Relaxed structures: F-43m GaSb(110) on C2/m As2Te3(201)

6 cells of GaSb(110) on 3 of As2Te3(201), with [001] along [010]; the film is strained by −0.6% and −1.3% in the plane and +0.7% along its normal. The learned potential PET-MAD placed the film on the substrate, for up to three pairs of terminations. DFT then relaxed up to 6 Å on each side of the interface, with the rest of the substrate held and the rest of the film rigid, and the same atoms of each slab alone.

The strained slab of F-43m GaSb(110) alone (66 Ga and 66 Sb atoms), relaxed in r2SCAN+rVV10:
132
Lattice="-12.0649 0 0 -6.0325 -12.8839 0 0 0 35.84" pbc="T T F"
Sb -11.388 -9.682 6.768
Sb -5.36 -9.683 6.763
Sb -11.392 -5.387 6.763
Sb -5.361 -5.389 6.764
Sb -11.393 -1.093 6.764
Sb -5.358 -1.096 6.765
Ga -16.149 -11.83 7.549
Ga -10.114 -11.831 7.546
Ga -10.115 -7.534 7.546
Ga -4.083 -7.535 7.548
Ga -10.114 -3.239 7.546
Ga -4.083 -3.242 7.547
Ga -12.638 -9.679 9.125
Ga -6.605 -9.679 9.123
Ga -12.638 -5.383 9.123
Ga -6.606 -5.384 9.123
Ga -6.605 -1.089 9.123
Ga -0.574 -1.089 9.123
Sb -14.176 -11.827 9.257
Sb -8.143 -11.826 9.255
Sb -14.176 -7.531 9.256
Sb -8.143 -7.531 9.254
Sb -8.143 -3.237 9.254
Sb -2.111 -3.236 9.255
Ga -15.698 -11.827 11.415
Ga -9.664 -11.827 11.414
Sb -11.192 -9.678 11.375
Sb -5.161 -9.678 11.375
Ga -9.664 -7.532 11.415
Ga -3.633 -7.532 11.415
Sb -11.192 -5.385 11.375
Sb -5.161 -5.384 11.375
Ga -9.665 -3.237 11.414
Ga -3.633 -3.237 11.414
Sb -11.193 -1.089 11.375
Sb -5.16 -1.088 11.375
Sb -14.189 -11.827 13.571
Sb -8.157 -11.827 13.571
Ga -12.67 -9.68 13.571
Ga -6.637 -9.68 13.571
Sb -14.189 -7.532 13.571
Sb -8.157 -7.532 13.571
Ga -12.67 -5.386 13.571
Ga -6.637 -5.386 13.571
Sb -8.157 -3.238 13.571
Sb -2.124 -3.238 13.571
Ga -6.637 -1.091 13.571
Ga -0.605 -1.091 13.571
Ga -15.686 -11.828 15.746
Ga -9.654 -11.828 15.746
Sb -11.173 -9.68 15.746
Sb -5.14 -9.68 15.746
Ga -9.654 -7.533 15.746
Ga -3.621 -7.533 15.746
Sb -11.173 -5.385 15.746
Sb -5.14 -5.385 15.746
Ga -9.654 -3.238 15.746
Ga -3.621 -3.238 15.746
Sb -11.173 -1.09 15.746
Sb -5.14 -1.09 15.746
Sb -14.189 -11.827 17.921
Sb -8.157 -11.827 17.921
Ga -12.67 -9.68 17.921
Ga -6.637 -9.68 17.921
Sb -14.189 -7.532 17.921
Sb -8.157 -7.532 17.921
Ga -12.67 -5.386 17.921
Ga -6.637 -5.386 17.921
Sb -8.157 -3.238 17.921
Sb -2.124 -3.238 17.921
Ga -6.637 -1.091 17.921
Ga -0.605 -1.091 17.921
Ga -15.686 -11.828 20.096
Ga -9.654 -11.828 20.096
Sb -11.173 -9.68 20.096
Sb -5.14 -9.68 20.096
Ga -9.654 -7.533 20.096
Ga -3.621 -7.533 20.096
Sb -11.173 -5.385 20.096
Sb -5.14 -5.385 20.096
Ga -9.654 -3.238 20.096
Ga -3.621 -3.238 20.096
Sb -11.173 -1.09 20.096
Sb -5.14 -1.09 20.096
Sb -14.189 -11.827 22.271
Sb -8.157 -11.827 22.271
Ga -12.67 -9.68 22.271
Ga -6.637 -9.68 22.271
Sb -14.189 -7.532 22.271
Sb -8.157 -7.532 22.271
Ga -12.67 -5.386 22.271
Ga -6.637 -5.386 22.271
Sb -8.157 -3.238 22.271
Sb -2.124 -3.238 22.271
Ga -6.637 -1.091 22.271
Ga -0.605 -1.091 22.271
Ga -15.7 -11.827 24.427
Ga -9.668 -11.827 24.427
Ga -9.668 -7.532 24.427
Ga -3.635 -7.532 24.427
Ga -9.668 -3.237 24.427
Ga -3.635 -3.237 24.427
Sb -11.194 -9.678 24.467
Sb -5.162 -9.678 24.467
Sb -11.194 -5.383 24.467
Sb -5.162 -5.383 24.467
Sb -11.194 -1.089 24.467
Sb -5.162 -1.089 24.467
Sb -14.176 -11.827 26.584
Sb -8.143 -11.827 26.584
Sb -14.176 -7.532 26.584
Sb -8.143 -7.532 26.584
Sb -8.143 -3.237 26.584
Sb -2.111 -3.237 26.584
Ga -12.637 -9.679 26.719
Ga -6.605 -9.679 26.719
Ga -12.637 -5.384 26.719
Ga -6.605 -5.384 26.719
Ga -6.605 -1.09 26.719
Ga -0.572 -1.09 26.719
Ga -16.147 -11.83 28.293
Ga -10.115 -11.83 28.293
Ga -10.115 -7.535 28.293
Ga -4.082 -7.535 28.293
Ga -10.115 -3.241 28.293
Ga -4.082 -3.241 28.293
Sb -11.39 -9.683 29.077
Sb -5.357 -9.683 29.077
Sb -11.39 -5.389 29.077
Sb -5.357 -5.389 29.077
Sb -11.39 -1.094 29.077
Sb -5.357 -1.094 29.077
